Relaxed point defects in RaS (Cmcm)

Each is one defect in a periodic cell, named by the atoms that it adds and removes. Nearby atoms may have rearranged, and its site needn't be the most stable one. Unless it was free, the lattice is the bulk crystal's, which may come from another functional.

K in place of one Ra atom (KRa23S24, charge -1), relaxed in r2SCAN:
48
Lattice="0 12.4466 0 12.7206 0 0 6.3603 6.2233 -10.1375" pbc="T T T"
Ra 10.527 7.651 -8.883
Ra 14.921 7.663 -8.873
K 6.357 7.917 -8.891
S 10.6 10.876 -8.867
S 14.838 10.887 -8.867
S 6.357 11.104 -8.868
Ra 8.458 13.922 -8.861
Ra 12.723 13.944 -8.871
Ra 16.986 13.936 -8.874
S 8.547 17.113 -8.878
S 12.717 17.137 -8.875
S 16.889 17.123 -8.877
Ra 6.357 4.902 -6.458
Ra 4.241 10.918 -6.352
Ra 8.478 10.886 -6.357
Ra 10.591 4.736 -6.318
Ra 14.835 4.725 -6.318
S 4.219 7.737 -6.3
S 8.516 7.711 -6.296
S 12.726 7.704 -6.34
Ra 12.716 10.906 -6.347
S 10.616 13.954 -6.349
S 14.829 13.953 -6.348
S 6.355 14.089 -6.333
S 4.241 4.71 -3.79
S 8.475 4.701 -3.787
S 12.72 4.689 -3.767
Ra 6.363 7.672 -3.788
Ra 10.62 7.722 -3.767
Ra 14.837 7.73 -3.774
S 6.36 10.9 -3.839
S 10.603 10.927 -3.818
S 14.832 10.931 -3.817
Ra 8.47 13.942 -3.846
Ra 12.722 13.913 -3.816
Ra 4.251 13.959 -3.833
S 2.151 1.517 -1.316
S 6.36 1.476 -1.276
S 10.574 1.503 -1.316
Ra 6.36 4.679 -1.254
S 4.256 7.722 -1.258
S 8.474 7.729 -1.261
S 12.727 7.865 -1.277
Ra 4.238 10.939 -1.302
Ra 8.476 10.949 -1.3
Ra 2.116 4.7 -1.246
Ra 10.593 4.681 -1.249
Ra 12.723 11.116 -1.17

K in place of one Ra atom (KRa23S24, charge +1), loosely relaxed in r2SCAN:
48
Lattice="0 12.4466 0 12.7206 0 0 6.3603 6.2233 -10.1375" pbc="T T T"
Ra 10.862 7.788 -9.03
K 6.241 8.027 -9.025
Ra 15.001 7.635 -8.863
Ra 8.424 13.958 -8.917
S 16.852 17.119 -8.882
S 12.689 17.196 -8.894
S 14.852 10.846 -8.832
S 10.593 10.957 -8.823
S 6.405 11.166 -8.842
Ra 16.943 13.934 -8.834
Ra 12.706 13.983 -8.835
S 8.5 17.262 -8.693
S 8.423 6.522 -7.45
Ra 6.099 4.721 -6.328
Ra 14.794 4.771 -6.294
S 4.261 7.697 -6.265
S 12.637 7.707 -6.283
Ra 4.251 10.88 -6.333
Ra 12.725 10.913 -6.318
Ra 8.482 11.231 -6.294
S 10.577 13.914 -6.332
S 6.425 13.963 -6.291
S 14.828 14.028 -6.333
Ra 10.746 4.674 -6.237
S 6.362 10.801 -3.851
S 8.485 4.931 -3.833
Ra 14.808 7.743 -3.75
S 10.573 10.889 -3.819
S 14.823 10.949 -3.806
Ra 4.246 13.95 -3.84
Ra 12.785 13.933 -3.809
Ra 8.533 14.169 -3.778
S 4.224 4.708 -3.695
S 12.738 4.719 -3.681
Ra 6.25 7.627 -3.657
Ra 10.669 7.727 -3.609
S 6.465 1.503 -1.366
Ra 4.251 10.999 -1.368
S 2.212 1.438 -1.27
S 10.592 1.532 -1.333
Ra 8.439 10.951 -1.324
Ra 2.145 4.628 -1.202
Ra 6.414 4.715 -1.191
Ra 10.615 4.706 -1.179
S 8.448 7.714 -1.217
S 4.217 7.794 -1.224
S 12.71 7.957 -1.235
Ra 12.625 11.19 -1.202
